Relaxed structures: Hg0.375Cd0.125Mg0.5Te/Hg0.4375Cd0.5625Te on CdTe(001)

Each layer is strained to the substrate's lattice, and an alloy is one quasirandom cell.

A superlattice of the two layers (Cd17Hg21Mg10Te48), relaxed in r2SCAN:
96
Lattice="9.232 0 0 0 9.232 0 0 0 38.9268" pbc="T T T"
Hg 9.229 0.004 0.821
Mg 4.618 4.605 0.816
Hg 9.223 4.622 0.817
Hg 4.623 9.218 0.813
Te 2.337 4.624 2.413
Te 6.885 4.653 2.432
Te 2.31 9.228 2.45
Te 6.925 9.213 2.469
Hg 2.313 2.318 4.061
Hg 6.917 2.325 4.057
Cd 2.318 6.915 4.076
Mg 6.921 6.92 4.054
Te 4.616 2.315 5.726
Te 9.23 2.337 5.695
Te 4.657 6.922 5.678
Te 9.201 6.88 5.651
Mg 4.621 9.22 7.248
Mg 4.626 4.632 7.266
Mg 9.223 4.627 7.289
Hg 9.216 9.216 7.277
Te 2.314 4.656 8.824
Te 6.92 4.614 8.86
Te 2.348 9.201 8.862
Te 6.871 9.226 8.897
Cd 2.33 2.322 10.439
Mg 6.917 2.313 10.437
Mg 6.912 6.912 10.448
Mg 2.318 6.918 10.456
Te 9.211 2.31 12.015
Te 4.617 6.869 12.028
Te 9.229 6.925 11.986
Te 4.653 2.34 12.058
Hg 4.627 9.213 13.644
Hg 9.227 9.229 13.647
Mg 4.621 4.611 13.664
Hg 9.221 4.623 13.653
Te 2.331 4.626 15.25
Te 6.891 4.658 15.279
Te 2.31 9.224 15.271
Te 6.929 9.201 15.302
Hg 2.309 2.314 16.884
Hg 6.921 2.319 16.883
Cd 2.315 6.917 16.907
Mg 6.927 6.919 16.902
Te -0.001 2.313 18.517
Te 4.614 2.311 18.533
Te 4.649 6.925 18.502
Te 9.211 6.929 18.492
Hg 9.23 0.002 20.147
Cd 4.618 4.626 20.147
Hg 9.231 4.627 20.146
Cd 4.617 9.226 20.146
Te 2.311 4.626 21.78
Te 6.919 4.617 21.791
Te 2.311 9.225 21.779
Te 6.918 9.23 21.789
Hg 2.31 2.309 23.411
Cd 6.926 2.307 23.412
Cd 2.306 6.926 23.421
Cd 6.923 6.925 23.419
Te 9.23 2.313 25.046
Te 9.231 6.916 25.046
Te 4.623 2.308 25.053
Te 4.614 6.924 25.051
Cd 4.616 0 26.68
Hg 9.231 0 26.679
Cd 0 4.614 26.685
Cd 4.617 4.616 26.683
Te 2.31 0.001 28.31
Te 2.308 4.614 28.308
Te 6.925 4.621 28.313
Te 6.92 9.227 28.316
Hg 2.307 2.307 29.949
Hg 2.309 6.924 29.946
Hg 6.923 2.307 29.951
Cd 6.923 6.923 29.95
Te 0 2.306 31.585
Te 4.614 2.307 31.591
Te 4.621 6.925 31.587
Te 9.231 6.926 31.581
Hg 0 -0.001 33.224
Cd 4.615 0 33.216
Hg -0.001 4.616 33.215
Cd 4.615 4.617 33.213
Te 2.312 4.62 34.85
Te 2.315 -0.001 34.858
Te 6.915 -0.001 34.859
Te 6.917 4.613 34.853
Hg 2.316 2.311 36.494
Cd 6.917 2.306 36.485
Cd 2.314 6.924 36.487
Cd 6.915 6.921 36.483
Te 4.626 2.328 38.141
Te 9.226 2.309 38.114
Te 4.615 6.88 38.129
Te 9.23 6.931 38.099
